Relaxed point defects in Zr2N2Se (P-3m1)

Each is one defect in a periodic cell, named by the atoms that it adds and removes. Nearby atoms may have rearranged, and its site needn't be the most stable one. Unless it was free, the lattice is the bulk crystal's, which may come from another functional.

Zr in place of one N atom (N23Se12Zr25, charge +6, atomic moments summing to 0.7 μB), loosely relaxed in r2SCAN:
60
Lattice="7.2987 0 -6.6553 -3.6493 6.3208 -6.6553 3.6493 6.3208 6.6553" pbc="T T T"
Zr 3.801 8.334 -9.425
N 5.539 5.124 -9.114
N 1.648 5.252 -9.094
Zr 3.567 4.249 -8.703
Zr 1.331 7.182 -8.4
Zr 5.992 6.996 -8.309
Se 3.609 6.497 -6.999
Se 5.336 9.369 -6.99
Se 1.832 3.218 -6.655
Se 5.31 3.325 -6.704
Se 7.25 12.522 -6.672
Se -0.219 6.276 -6.531
Zr 7.177 2.175 -5.487
Zr 1.826 5.256 -4.655
Zr 3.654 8.434 -4.678
Zr 3.66 2.183 -4.557
Zr -1.883 5.237 -4.576
Zr 7.311 8.427 -4.638
Zr 5.565 5.255 -4.502
Zr -0.036 8.351 -4.532
Zr 5.438 11.685 -4.531
N 1.854 7.355 -4.279
N 5.477 7.396 -4.283
N 3.639 10.531 -4.285
N 0.012 4.206 -4.246
N 3.733 4.292 -4.214
N 7.187 10.584 -4.223
N 5.748 1.285 -3.914
N 7.333 3.86 -3.893
N -2.095 7.467 -3.926
N -0.005 2.098 -2.5
N 3.5 2.141 -2.456
N 1.866 5.239 -2.485
N 3.658 8.436 -2.509
N 7.297 8.488 -2.486
N 1.779 11.561 -2.488
N 5.52 5.427 -2.419
N 9.203 5.374 -2.432
N 0.123 8.29 -2.427
Zr 1.725 1.011 -2.094
Zr 0.087 4.136 -2.115
Zr 9.133 7.468 -2.096
Zr 3.691 4.266 -2.018
Zr 1.952 7.32 -2.046
Zr 5.465 7.505 -2.03
Zr 0.019 10.462 -2.02
Zr 3.546 10.472 -2.038
Zr 7.348 4.738 -1.723
Se 5.568 3.131 -0.234
Se 1.955 3.17 -0.011
Se 3.682 6.287 0.009
Se 1.766 9.458 0.01
Se 7.366 6.537 0.132
Se 0.176 6.121 0.178
Zr 3.65 8.413 1.94
Zr 5.465 5.263 2.002
Zr 1.877 5.2 2.119
N 1.813 7.363 2.427
N 5.477 7.36 2.42
N 3.661 4.095 2.462

Zr in place of one Se atom (N24Se11Zr25, charge +2, atomic moments summing to 1.1 μB), loosely relaxed in r2SCAN:
60
Lattice="7.2987 0 -6.6553 -3.6493 6.3208 -6.6553 3.6493 6.3208 6.6553" pbc="T T T"
N 1.779 5.267 -9.064
N 3.652 8.472 -9.079
N 5.518 5.262 -8.92
Zr 1.822 7.398 -8.661
Zr 3.634 4.262 -8.645
Zr 5.453 7.393 -8.619
Se 1.841 9.479 -6.662
Se 5.596 9.689 -6.676
Se 5.488 3.109 -6.64
Se 1.816 3.178 -6.648
Se -0.226 6.248 -6.619
Se 3.617 6.358 -6.643
Se 7.288 6.369 -6.638
Zr -0.006 8.357 -4.71
Zr 3.666 2.115 -4.627
Zr 7.292 2.133 -4.58
Zr 1.87 5.225 -4.602
Zr 5.47 5.302 -4.641
Zr 3.626 8.449 -4.62
Zr 7.299 8.495 -4.641
Zr 5.398 11.648 -4.549
Zr -1.629 5.283 -4.324
N 7.366 10.716 -4.324
N 5.492 1.07 -4.174
N 3.678 4.209 -4.193
N 7.266 4.24 -4.216
N 1.827 7.334 -4.232
N -1.864 7.369 -4.166
N 5.473 7.438 -4.224
N 3.548 10.566 -4.159
N 0.108 4.135 -4.086
N 5.465 5.329 -2.466
N 9.069 5.315 -2.53
N -0.012 8.328 -2.527
N 3.627 8.438 -2.471
N 7.279 8.536 -2.497
N -0.013 2.05 -2.421
N 3.675 2.115 -2.449
N 1.86 5.251 -2.417
Zr -0.177 10.403 -2.329
N 1.618 11.554 -2.3
Zr 1.814 1.079 -2.062
Zr 1.821 7.338 -2.058
Zr 9.083 7.401 -2.069
Zr 3.677 4.22 -2.008
Zr 7.262 4.266 -2.041
Zr 5.466 7.426 -2.046
Zr 3.582 10.522 -2.011
Zr 0.064 4.154 -1.908
Se 1.796 3.075 0.001
Se 3.663 6.332 -0.007
Se 7.345 6.342 -0.014
Se 1.908 9.343 0.017
Zr 0.583 11.578 0.02
Zr 1.755 5.32 1.939
Zr 5.411 5.27 1.994
Zr 3.672 8.4 2.051
N 3.586 4.177 2.269
N 1.792 7.416 2.444
N 5.497 7.339 2.453

Zr in place of one Se atom (N24Se11Zr25, charge +4), loosely relaxed in r2SCAN:
60
Lattice="7.2987 0 -6.6553 -3.6493 6.3208 -6.6553 3.6493 6.3208 6.6553" pbc="T T T"
N 5.484 5.185 -9.093
N 3.705 8.506 -9.074
N 1.773 5.299 -8.886
Zr 5.463 7.301 -8.721
Zr 3.615 4.267 -8.598
Zr 1.88 7.469 -8.566
Se 5.353 9.267 -6.66
Zr 6.569 11.427 -6.663
Se 5.556 3.101 -6.631
Se -0.107 6.286 -6.644
Se 3.686 6.312 -6.642
Zr -0.029 8.322 -4.764
Zr 3.732 2.191 -4.619
Zr 1.86 5.233 -4.63
Zr 5.531 5.325 -4.604
Zr 3.589 8.416 -4.573
Zr 7.247 8.475 -4.647
Zr 7.324 2.218 -4.528
Zr -1.748 5.214 -4.535
N 7.163 10.756 -4.413
N -1.939 7.283 -4.281
Zr 5.261 11.705 -4.271
N 0.052 4.132 -4.164
N 3.722 4.264 -4.182
N 1.806 7.321 -4.236
N 5.455 7.421 -4.178
N 5.552 1.123 -4.13
N 7.416 4.33 -4.132
N 3.555 10.506 -4.105
N -0.052 8.285 -2.592
N 7.265 8.562 -2.51
N 1.795 11.64 -2.467
N 0.044 2.01 -2.42
N 3.729 2.16 -2.443
N 1.845 5.229 -2.449
N 5.541 5.329 -2.418
N 3.584 8.409 -2.408
Zr 0.147 10.362 -2.369
N 9.387 5.327 -2.248
Zr 1.931 1.085 -2.114
Zr 1.786 7.3 -2.053
Zr 9.092 7.488 -2.144
Zr 0.048 4.163 -1.988
Zr 3.699 4.248 -2.003
Zr 7.351 4.28 -1.996
Zr 5.456 7.426 -2.031
Zr 3.587 10.501 -1.919
Se 1.798 3.092 -0.008
Se 5.526 3.204 -0.007
Se 0.018 6.344 -0.002
Se 7.607 6.303 0.02
Se 3.683 6.384 -0.002
Se 5.484 9.45 0.022
Se 1.608 9.66 -0.02
Zr 1.881 5.311 1.952
Zr 5.493 5.292 1.959
Zr 3.714 8.4 2.03
N 3.664 4.17 2.243
N 1.803 7.422 2.417
N 5.583 7.395 2.421

Zr in place of one Se atom (N24Se11Zr25, charge +6), loosely relaxed in r2SCAN:
60
Lattice="7.2987 0 -6.6553 -3.6493 6.3208 -6.6553 3.6493 6.3208 6.6553" pbc="T T T"
N 1.708 5.272 -9.086
N 3.744 8.445 -9.09
N 5.467 5.223 -8.934
Zr 1.877 7.379 -8.727
Zr 3.514 4.196 -8.572
Zr 5.431 7.329 -8.424
Se 5.588 3.088 -6.663
Se 0.157 6.318 -6.686
Se 3.582 6.307 -6.629
Zr -2.309 6.72 -6.635
Se 5.465 9.556 -6.627
Zr 3.774 2.166 -4.806
N -2.097 7.064 -4.674
Zr -0.004 8.359 -4.657
Zr 1.854 5.208 -4.578
Zr 5.492 5.334 -4.622
Zr 3.57 8.422 -4.603
Zr 7.197 8.442 -4.618
Zr 7.245 2.249 -4.496
Zr 5.358 11.556 -4.539
N 5.583 1.024 -4.276
Zr -1.844 4.997 -4.266
N 3.703 4.24 -4.247
N 1.763 7.329 -4.186
N 5.394 7.409 -4.179
N 3.496 10.543 -4.158
N 0.03 4.102 -4.095
N 7.347 4.314 -4.143
N 7.193 10.546 -4.125
N 3.789 2.136 -2.613
Zr 1.957 1.144 -2.522
N -0.18 8.294 -2.54
N 0.062 1.977 -2.408
N 1.854 5.213 -2.428
N 5.501 5.3 -2.441
N 9.206 5.342 -2.417
N 3.539 8.432 -2.421
N 7.225 8.448 -2.438
N 1.663 11.734 -2.306
Zr 3.73 4.217 -2.073
Zr 9.056 7.431 -2.098
Zr -0.077 10.44 -2.136
Zr 7.324 4.284 -1.967
Zr 1.758 7.319 -2.035
Zr 5.41 7.397 -2.003
Zr 3.541 10.519 -2.005
Zr 0.07 4.154 -1.935
Se 1.824 3.003 -0.027
Se 5.439 3.125 -0.022
Se 0.035 6.326 0.036
Se 3.57 6.301 -0.008
Se 7.383 6.319 -0.012
Se 5.396 9.512 -0.007
Se 1.652 9.756 0.019
Zr 5.417 5.218 1.878
Zr 3.605 8.414 1.924
Zr 1.833 5.334 2.046
N 5.53 7.4 2.184
N 3.647 4.136 2.414
N 1.781 7.455 2.436

Zr in place of one Se atom (N24Se11Zr25, charge -2), loosely relaxed in r2SCAN:
60
Lattice="7.2987 0 -6.6553 -3.6493 6.3208 -6.6553 3.6493 6.3208 6.6553" pbc="T T T"
N 5.465 5.244 -9.046
N 1.764 5.29 -9.043
N 3.681 8.471 -9.047
Zr 3.648 4.215 -8.68
Zr 1.857 7.391 -8.674
Zr 5.496 7.358 -8.675
Se 5.53 3.085 -6.666
Se -0.132 6.31 -6.65
Se 5.533 9.591 -6.652
Se 3.644 6.332 -6.646
Zr 3.681 2.109 -4.635
Zr 1.846 5.242 -4.607
Zr 5.474 5.3 -4.616
Zr -0.03 8.363 -4.642
Zr 3.619 8.413 -4.613
Zr 7.275 8.466 -4.626
Zr 7.296 2.151 -4.541
Zr -1.793 5.213 -4.539
Zr 5.421 11.556 -4.541
N 5.517 1.063 -4.185
N 0.081 4.189 -4.189
N 3.714 4.206 -4.219
N 7.307 4.276 -4.183
N -1.855 7.351 -4.186
N 1.816 7.365 -4.223
N 5.483 7.412 -4.221
N 3.587 10.523 -4.191
N 7.282 10.599 -4.182
N 0.03 2.047 -2.483
N 3.711 2.125 -2.472
N 9.158 5.296 -2.474
N -0.006 8.368 -2.48
N 7.233 8.437 -2.478
N 1.782 11.58 -2.476
N 1.831 5.215 -2.446
N 5.497 5.282 -2.442
N 3.582 8.431 -2.447
Zr 1.884 1.079 -2.12
Zr 1.827 7.34 -2.051
Zr 5.455 7.404 -2.061
Zr 9.1 7.432 -2.125
Zr 0.006 10.484 -2.126
Zr 0.028 4.18 -2.04
Zr 3.691 4.231 -2.05
Zr 7.337 4.272 -2.021
Zr 3.624 10.533 -2.026
Zr 0 0.002 -0.003
Se 1.774 3.049 -0.008
Se 5.476 3.159 -0.003
Se 0.002 6.32 -0.009
Se 3.659 6.31 -0.02
Se 7.438 6.335 -0.008
Se 5.479 9.478 -0.008
Se 1.768 9.555 0.002
Zr 5.444 5.248 2.011
Zr 1.809 5.282 2.011
Zr 3.651 8.427 2.011
N 3.62 4.171 2.383
N 1.828 7.391 2.381
N 5.531 7.357 2.382

Zr in place of one Se atom (N24Se11Zr25, charge +3, atomic moments summing to 0.4 μB), loosely relaxed in r2SCAN:
60
Lattice="7.2987 0 -6.6553 -3.6493 6.3208 -6.6553 3.6493 6.3208 6.6553" pbc="T T T"
N 5.477 5.208 -9.099
N 3.69 8.482 -9.095
N 1.775 5.293 -8.91
Zr 5.462 7.325 -8.713
Zr 3.623 4.265 -8.613
Zr 1.857 7.463 -8.576
Zr 6.633 11.477 -6.69
Se 5.525 3.138 -6.633
Se -0.095 6.293 -6.644
Se 3.675 6.306 -6.641
Se 5.351 9.279 -6.649
Zr -0.02 8.327 -4.758
Zr 3.699 2.176 -4.603
Zr 7.309 2.163 -4.585
Zr -1.757 5.244 -4.552
Zr 1.864 5.239 -4.632
Zr 5.532 5.306 -4.601
Zr 3.612 8.411 -4.585
Zr 7.263 8.476 -4.641
N 7.182 10.737 -4.402
N -1.9 7.309 -4.256
Zr 5.279 11.699 -4.301
N 0.044 4.164 -4.173
N 3.715 4.254 -4.176
N 1.821 7.325 -4.235
N 5.476 7.405 -4.175
N 5.504 1.125 -4.113
N 7.408 4.293 -4.147
N 3.568 10.504 -4.118
N -0.027 8.295 -2.577
N 7.282 8.551 -2.5
N 1.81 11.623 -2.476
N 0.034 2.065 -2.443
N 3.682 2.152 -2.424
N 1.848 5.238 -2.449
N 5.546 5.309 -2.421
N 3.608 8.406 -2.417
Zr 0.147 10.367 -2.36
N 9.368 5.307 -2.265
Zr 1.876 1.073 -2.062
Zr 9.127 7.481 -2.097
Zr 0.037 4.186 -1.997
Zr 3.694 4.239 -2
Zr 7.36 4.251 -2.004
Zr 1.802 7.308 -2.05
Zr 5.476 7.411 -2.029
Zr 3.596 10.5 -1.934
Se 1.795 3.113 -0.003
Se 5.516 3.197 -0.009
Se 0.023 6.342 0.002
Se 7.565 6.306 0.023
Se 3.681 6.377 -0.002
Se 5.48 9.453 0.021
Se 1.639 9.646 -0.021
Zr 1.873 5.304 1.972
Zr 5.5 5.301 1.962
Zr 3.696 8.419 2.031
N 3.67 4.174 2.253
N 1.805 7.412 2.436
N 5.545 7.394 2.44

Zr in place of one Se atom (N24Se11Zr25, charge +1, atomic moments summing to 1.7 μB), loosely relaxed in r2SCAN:
60
Lattice="7.2987 0 -6.6553 -3.6493 6.3208 -6.6553 3.6493 6.3208 6.6553" pbc="T T T"
N 1.784 5.267 -9.07
N 3.647 8.445 -9.087
N 5.51 5.268 -8.94
Zr 3.639 4.257 -8.67
Zr 1.817 7.392 -8.666
Zr 5.467 7.4 -8.616
Se 1.833 3.177 -6.652
Se 1.835 9.481 -6.661
Se 5.56 9.664 -6.675
Se 5.485 3.098 -6.648
Se -0.185 6.277 -6.613
Se 3.619 6.351 -6.642
Se 7.286 6.352 -6.636
Zr 0.009 8.38 -4.678
Zr 3.657 2.113 -4.628
Zr 7.305 2.094 -4.602
Zr 1.864 5.238 -4.601
Zr 5.464 5.292 -4.648
Zr 3.635 8.451 -4.618
Zr 7.314 8.491 -4.647
Zr 5.391 11.647 -4.57
Zr -1.637 5.308 -4.364
N 7.357 10.704 -4.329
N 5.481 1.067 -4.185
N 3.668 4.209 -4.196
N 7.244 4.204 -4.235
N 1.838 7.347 -4.218
N 5.481 7.431 -4.226
N 3.544 10.562 -4.153
N 0.104 4.149 -4.097
N -1.82 7.398 -4.131
N 9.022 5.287 -2.558
N 3.673 2.118 -2.452
N 5.457 5.324 -2.475
N 0.011 8.353 -2.493
N 3.645 8.442 -2.466
N 7.295 8.521 -2.5
N -0.022 2.064 -2.422
N 1.856 5.258 -2.417
Zr -0.187 10.432 -2.281
N 1.638 11.569 -2.293
Zr 7.246 4.241 -2.059
Zr 5.477 7.422 -2.051
Zr 9.098 7.367 -2.056
Zr 1.805 1.092 -2.045
Zr 3.67 4.221 -2.01
Zr 1.832 7.353 -2.036
Zr 3.585 10.527 -2
Zr 0.052 4.165 -1.924
Se 1.803 3.089 0
Se 3.669 6.323 -0.008
Se 7.323 6.332 -0.018
Se 1.924 9.332 0.022
Zr 0.561 11.617 0.019
Zr 1.747 5.3 1.939
Zr 5.41 5.276 2.018
Zr 3.663 8.41 2.044
N 3.59 4.195 2.297
N 1.801 7.395 2.445
N 5.487 7.348 2.457

Zr in place of one Se atom (N24Se11Zr25, charge +5, atomic moments summing to 0.7 μB), relaxed in r2SCAN:
60
Lattice="7.2987 0 -6.6553 -3.6493 6.3208 -6.6553 3.6493 6.3208 6.6553" pbc="T T T"
N 5.465 5.174 -9.103
N 3.705 8.518 -9.077
N 1.771 5.301 -8.875
Zr 5.455 7.3 -8.733
Zr 1.882 7.484 -8.552
Zr 3.629 4.258 -8.543
Se 5.348 9.252 -6.66
Zr 6.551 11.41 -6.666
Se 5.555 3.115 -6.627
Se -0.106 6.276 -6.648
Se 3.693 6.324 -6.634
Zr -0.026 8.305 -4.78
Zr 7.248 8.479 -4.65
Zr 3.734 2.188 -4.615
Zr 1.864 5.225 -4.63
Zr 5.535 5.329 -4.597
Zr 3.587 8.413 -4.564
Zr 7.33 2.217 -4.531
Zr -1.75 5.209 -4.546
N 7.147 10.775 -4.47
N -1.937 7.277 -4.286
N 0.046 4.131 -4.169
N 3.729 4.263 -4.18
N 1.805 7.314 -4.235
N 5.462 7.429 -4.172
Zr 5.277 11.696 -4.217
N 5.559 1.113 -4.127
N 7.433 4.343 -4.128
N 3.563 10.512 -4.092
N -0.058 8.288 -2.602
N 7.278 8.577 -2.515
N 1.777 11.627 -2.467
N 0.043 2.013 -2.427
N 3.73 2.16 -2.439
N 1.844 5.227 -2.449
N 5.55 5.333 -2.415
N 3.58 8.405 -2.405
Zr 0.123 10.365 -2.416
N 9.412 5.331 -2.189
Zr 1.929 1.08 -2.109
Zr 1.78 7.298 -2.054
Zr 9.1 7.492 -2.149
Zr 0.044 4.165 -1.994
Zr 3.705 4.252 -2.003
Zr 7.355 4.29 -1.99
Zr 5.458 7.432 -2.029
Zr 3.57 10.489 -1.904
Se 1.796 3.099 -0.014
Se 5.536 3.214 0.001
Se 0.003 6.344 -0.009
Se 7.619 6.309 0.034
Se 3.693 6.382 -0.006
Se 5.483 9.447 0.025
Se 1.59 9.655 -0.033
Zr 1.867 5.318 1.889
Zr 5.507 5.302 1.955
Zr 3.715 8.399 2.025
N 3.666 4.165 2.237
N 1.794 7.403 2.417
N 5.581 7.395 2.426
